Relaxed structures from a DFT study of a regular C-C bond near the interface of SiO2 on the polar faces of 4H-SiC (model 4)

They can include metastable forms and reference structures, such as a clean host or a free molecule. Learned potentials proposed many of the starting structures, and made any amorphous part.

A periodic cell (C92H8O62Si118), relaxed in r2SCAN:
280
Lattice="11.0972 0 0 -0.4268 11.089 0 -0.2095 -0.4619 25.8273" pbc="T T T"
C 8.882 4.126 0.633
C 10.211 9.218 0.551
C 1.642 0.398 0.704
C 9.736 1.126 0.715
C 6.711 1.921 0.68
C 0.757 3.333 0.704
C 7.178 9.963 0.702
C 4.18 10.673 0.737
C 3.766 2.581 0.819
C 5.918 4.722 0.797
C 2.944 5.543 0.767
C -0.047 6.285 0.757
C 8.044 7.04 0.785
C 5.073 7.746 0.822
C 2.183 8.568 0.757
Si 6.315 0.157 1.254
Si 0.349 1.613 1.34
Si 8.45 2.378 1.289
Si 2.476 3.825 1.343
Si 10.591 4.576 1.333
Si 1.677 6.797 1.296
Si 9.768 7.527 1.307
Si 0.803 9.752 1.305
Si 8.921 10.463 1.262
Si 3.347 0.848 1.367
Si 7.627 5.312 1.359
Si 4.643 6.015 1.352
Si 6.771 8.242 1.392
Si 5.444 3.063 1.505
Si 3.841 8.979 1.509
C 6.351 0.137 3.194
C 0.366 1.608 3.229
C 8.475 2.359 3.204
C 2.491 3.826 3.243
C 10.604 4.57 3.227
C 7.629 5.306 3.25
C 1.661 6.805 3.21
C 9.766 7.537 3.216
C 0.796 9.736 3.21
C 8.915 10.471 3.186
C 3.356 0.856 3.258
C 5.48 3.071 3.338
C 4.657 6.03 3.255
C 6.777 8.264 3.271
C 3.81 8.997 3.343
Si 9.754 1.114 3.838
Si 2.931 5.558 3.849
Si -0.052 6.304 3.841
Si 7.204 9.995 3.85
Si 1.644 0.372 3.861
Si 6.784 1.844 3.876
Si 3.761 2.586 3.897
Si 0.784 3.337 3.858
Si 8.906 4.073 3.864
Si 5.931 4.812 3.895
Si 8.065 7.035 3.871
Si 5.086 7.755 3.913
Si 2.076 8.512 3.879
Si 10.187 9.251 3.852
Si 4.23 10.736 3.889
C 1.65 0.378 5.75
C 9.758 1.113 5.74
C 0.786 3.336 5.741
C 2.928 5.566 5.732
C -0.056 6.3 5.736
C 10.188 9.258 5.749
C 6.787 1.85 5.764
C 3.779 2.596 5.769
C 8.909 4.07 5.752
C 5.936 4.82 5.765
C 8.061 7.036 5.76
C 5.076 7.774 5.787
C 2.073 8.522 5.764
C 7.202 9.997 5.752
C 4.224 10.737 5.772
Si 11.044 -0.107 6.391
Si 8.062 0.621 6.401
Si 5.077 1.364 6.396
Si 2.065 2.109 6.377
Si 10.182 2.836 6.386
Si 7.208 3.578 6.396
Si 4.217 4.34 6.353
Si 1.221 5.062 6.363
Si 9.337 5.797 6.381
Si 6.353 6.544 6.402
Si 3.358 7.287 6.387
Si 0.367 8.024 6.389
Si 8.482 8.765 6.39
Si 5.499 9.508 6.415
Si 2.511 10.248 6.398
C 4.226 4.355 8.213
C 1.222 5.06 8.25
C -0.041 -0.098 8.296
C 8.063 0.619 8.299
C 5.079 1.368 8.284
C 2.073 2.124 8.258
C 10.181 2.832 8.289
C 7.208 3.578 8.295
C 9.331 5.794 8.274
C 6.341 6.553 8.287
C 3.358 7.294 8.274
C 0.369 8.024 8.286
C 8.481 8.767 8.289
C 5.493 9.517 8.329
C 2.514 10.254 8.299
Si 3.799 2.639 8.805
Si 1.677 0.414 8.919
Si 9.76 1.108 8.942
Si 6.785 1.849 8.926
Si 0.786 3.344 8.899
Si 8.917 4.071 8.926
Si 5.92 4.82 8.884
Si 2.935 5.555 8.855
Si -0.056 6.282 8.885
Si 8.048 7.031 8.895
Si 5.057 7.786 8.928
Si 2.084 8.522 8.908
Si 10.191 9.268 8.912
Si 7.21 9.995 8.951
Si 4.206 10.754 8.966
C 3.822 2.704 10.619
C 2.933 5.548 10.719
C 1.706 0.447 10.823
C 6.785 1.837 10.821
C 0.778 3.34 10.793
C 8.921 4.064 10.831
C 5.922 4.818 10.764
C -0.053 6.273 10.758
C 8.043 7.022 10.765
C 5.047 7.791 10.828
C 2.085 8.517 10.791
C 10.206 9.272 10.795
C 9.752 1.094 10.85
C 7.209 9.986 10.861
C 4.192 10.779 10.921
Si 2.509 3.822 11.34
Si 9.767 7.516 11.34
Si 3.423 1.12 11.427
Si 0.367 1.606 11.437
Si 5.493 3.086 11.372
Si 7.615 5.289 11.41
Si 4.62 6.034 11.384
Si 1.663 6.758 11.355
Si 6.775 8.25 11.442
Si 0.838 9.785 11.398
Si 6.35 0.119 11.521
Si 8.479 2.341 11.48
Si 10.624 4.577 11.489
Si 3.751 9.01 11.522
Si 8.92 10.446 11.53
C 2.62 3.526 13.226
C 1.7 6.617 13.195
C 9.743 7.457 13.158
C 0.86 9.745 13.241
C 0.343 1.535 13.298
C 3.695 2.218 13.269
C 5.268 2.883 13.272
C 7.543 5.212 13.295
C 4.589 5.965 13.255
C 6.775 8.195 13.332
C 6.332 0.051 13.439
C 8.436 2.316 13.395
C 10.649 4.546 13.504
C 3.73 8.921 13.494
C 8.925 10.378 13.562
Si 2.935 5.337 13.847
Si 8.084 6.954 13.829
Si 5.761 4.669 13.872
Si 0.001 6.414 13.941
Si 5.084 7.64 13.94
Si 1.591 0.319 14.043
Si 9.74 1.084 14.014
Si 6.703 1.801 14.001
Si 0.867 3.2 13.953
Si 8.85 4.058 14.016
Si 1.906 8.345 13.951
Si 10.349 9.046 13.964
Si 7.163 9.873 14.091
C 3.389 1.028 14.208
Si 4.214 10.64 14.161
C 0.38 7.937 15.164
H 3.425 1.285 15.278
O 8.412 6.912 15.442
O 5.61 4.796 15.505
O 2.77 5.309 15.476
O 1.167 0.23 15.641
O 6.884 1.881 15.636
O 0.917 2.912 15.6
O 8.597 4.284 15.644
O 5.379 7.42 15.551
O 9.909 1.305 15.652
O 6.901 9.752 15.738
O 4.355 10.352 15.765
Si 0.33 1.51 16.225
H 0.381 7.996 16.245
Si 8.431 5.673 16.491
Si 5.577 6.102 16.492
Si 5.615 10.04 16.718
Si 2.858 5.387 17.087
Si 6.746 1.776 17.244
O 7.006 5.914 17.286
O 9.746 5.692 17.416
O 4.256 6.178 17.435
O 1.41 5.995 17.517
O 6.386 0.253 17.601
O 5.497 2.728 17.605
O 0.467 1.507 17.809
O 3.177 4.008 17.874
O 5.069 9.051 17.899
O 8.03 2.033 18.224
Si -0.048 6.165 18.227
O -0.337 7.739 18.527
Si 4.451 3.359 18.651
O 10.474 10.364 19.127
Si 0.212 0.858 19.261
O 3.932 -0.322 19.4
Si 4.6 9.563 19.378
O 3.731 2.242 19.523
O 5.373 4.277 19.647
O -0.002 5.229 19.569
Si -0.033 8.927 19.585
Si 8.494 1.98 19.797
O 1.567 8.996 19.752
O 10.11 1.763 19.886
O 1.586 0.878 20.121
Si 3.208 0.895 20.184
O 2.2 6.454 20.232
O 4.005 8.323 20.235
O 5.888 10.03 20.17
O 7.908 3.39 20.391
Si 2.492 8.001 20.631
O 7.94 0.782 20.751
Si 6.414 3.879 20.842
Si 1.04 5.439 20.769
O 10.552 8.439 21.044
O 8.248 9.294 20.95
Si 7.074 10.375 21.152
O 1.774 4.135 21.397
O 5.791 2.58 21.573
O 3.676 0.993 21.748
O 8.534 6.745 21.698
Si 9.139 8.245 21.783
O 6.502 5.135 21.861
O 0.363 6.153 22.058
O 2.104 8.199 22.208
Si 4.566 2.116 22.497
Si 7.458 6.1 22.731
O 6.621 10.113 22.686
O 3.757 3.457 22.916
Si 2.433 4.346 22.883
Si 1.375 7 23.037
O 2.612 5.931 23.276
O 6.619 7.38 23.364
O 9.2 8.535 23.391
Si 6.258 8.947 23.755
O 5.206 1.529 23.876
O 8.215 5.175 23.87
O 4.648 9.056 23.944
O 7.649 2.549 24.038
O 2.964 -0.336 24.141
O 0.973 1.428 24.102
O 10.116 3.267 24.081
O 1.474 3.921 24.087
O -0.018 10.05 24.067
O 0.336 7.454 24.195
Si 10.375 8.671 24.512
Si 8.644 3.737 24.565
Si 1.464 0.005 24.675
Si 0.462 2.847 24.686
Si 6.266 2.276 24.849
Si 3.468 9.637 24.871
O 7.058 9.421 25.082
O 5.733 3.837 25.205
O 2.46 8.336 25.196
H 9.534 0.668 25.442
H 2.771 5.093 25.503
H -0.265 5.807 25.49
H 7.794 6.59 25.521
H 3.622 2.13 25.552
H 4.813 7.294 25.556
